Relaxed surfaces of CaIn2 (P63/mmc)

Miller indices refer to the conventional cell with roughly a = 4.9 Å, c = 7.8 Å. A slab's termination, or an adsorbate's site, needn't be the most stable one. Unless it was free, the lattice is the bulk crystal's, which may come from another functional.

A (10-12) slab (6 Ca and 12 In atoms), relaxed in RPBE with the first 10 atoms held:
18
Lattice="5.0325 0 0 0 11.7903 0 0 0 22.4311" pbc="T T F"
In 0 7.91 6.505
In 2.516 2.125 6.694
Ca 0 4.288 7.035
Ca 2.516 10.115 6.976
In 0 0.766 7.616
In 2.516 6.674 7.584
In 0 9.911 9.195
In 2.516 4.529 9.758
Ca 2.516 0.788 9.966
Ca 0 6.683 9.966
In 0 2.96 10.172
In 2.516 9.325 10.727
In 0 0.81 12.348
In 2.516 6.699 12.317
Ca 2.516 3.186 12.896
Ca 0 9.149 12.948
In 0 5.353 13.25
In 2.516 11.351 13.41

A (10-12) slab with N added as an adsorbate (12 Ca, 24 In and 1 N atoms), relaxed in RPBE with the first 20 atoms held:
37
Lattice="10.065 0 0 0 11.7903 0 0 0 22.4311" pbc="T T F"
In 0 7.91 6.505
In 5.032 7.91 6.505
In 2.516 2.125 6.694
In 7.549 2.125 6.694
Ca 0 4.288 7.035
Ca 5.032 4.288 7.035
Ca 2.516 10.115 6.976
Ca 7.549 10.115 6.976
In 0 0.766 7.616
In 5.032 0.766 7.616
In 2.516 6.674 7.584
In 7.549 6.674 7.584
In 0 9.911 9.195
In 5.032 9.911 9.195
In 2.516 4.529 9.758
In 7.549 4.529 9.758
Ca 2.516 0.788 9.966
Ca 7.549 0.788 9.966
Ca 0 6.683 9.966
Ca 5.032 6.683 9.966
In 0.063 2.987 10.065
In 5.012 2.919 10.236
In 7.544 9.048 10.513
In 2.497 9.375 10.79
N 8.079 1.094 12.219
In 4.722 0.479 12.333
In 0.143 0.904 12.291
In 7.532 6.616 12.331
In 2.474 6.677 12.288
Ca 7.398 3.089 12.857
Ca 2.624 3.16 12.897
Ca 4.946 8.983 12.973
Ca 9.979 8.959 12.961
In 10.05 5.188 13.175
In 7.36 11.088 13.215
In 4.989 5.381 13.278
In 2.286 11.206 13.679

A (10-12) slab with N added as an adsorbate (12 Ca, 24 In and 1 N atoms), relaxed in RPBE with the first 20 atoms held:
37
Lattice="10.065 0 0 0 11.7903 0 0 0 22.4311" pbc="T T F"
In 0 7.91 6.505
In 5.032 7.91 6.505
In 2.516 2.125 6.694
In 7.549 2.125 6.694
Ca 0 4.288 7.035
Ca 5.032 4.288 7.035
Ca 2.516 10.115 6.976
Ca 7.549 10.115 6.976
In 0 0.766 7.616
In 5.032 0.766 7.616
In 2.516 6.674 7.584
In 7.549 6.674 7.584
In 0 9.911 9.195
In 5.032 9.911 9.195
In 2.516 4.529 9.758
In 7.549 4.529 9.758
Ca 2.516 0.788 9.966
Ca 7.549 0.788 9.966
Ca 0 6.683 9.966
Ca 5.032 6.683 9.966
In 0 2.931 10.123
In 5.032 2.933 10.112
In 2.556 9.342 10.736
In 7.509 9.342 10.736
In 5.032 0.663 12.24
In 0 0.827 12.336
In 2.48 6.626 12.287
In 7.585 6.626 12.287
N 0 6.921 12.293
Ca 2.832 3.134 12.934
Ca 7.233 3.134 12.934
Ca 0 9.073 12.892
Ca 5.032 9.111 13.026
In 0 4.93 13.25
In 2.509 11.354 13.454
In 7.556 11.354 13.454
In 5.032 5.596 13.666

A (10-12) slab (12 Ca and 24 In atoms), relaxed in RPBE with the first 20 atoms held:
36
Lattice="10.065 0 0 0 11.7903 0 0 0 22.4311" pbc="T T F"
In 0 7.91 6.505
In 5.032 7.91 6.505
In 2.516 2.125 6.694
In 7.549 2.125 6.694
Ca 0 4.288 7.035
Ca 5.032 4.288 7.035
Ca 2.516 10.115 6.976
Ca 7.549 10.115 6.976
In 0 0.766 7.616
In 5.032 0.766 7.616
In 2.516 6.674 7.584
In 7.549 6.674 7.584
In 0 9.911 9.195
In 5.032 9.911 9.195
In 2.516 4.529 9.758
In 7.549 4.529 9.758
Ca 2.516 0.788 9.966
Ca 7.549 0.788 9.966
Ca 0 6.683 9.966
Ca 5.032 6.683 9.966
In 0 2.959 10.168
In 5.034 2.958 10.17
In 2.515 9.338 10.746
In 7.55 9.337 10.737
In -0.001 0.781 12.313
In 5.03 0.81 12.35
In 2.521 6.701 12.321
In 7.544 6.7 12.316
Ca 2.504 3.174 12.891
Ca 7.556 3.173 12.889
Ca 5.039 9.137 12.957
Ca 10.057 9.138 12.956
In 5.034 5.326 13.219
In 10.063 5.347 13.228
In 2.516 11.34 13.414
In 7.548 11.351 13.419
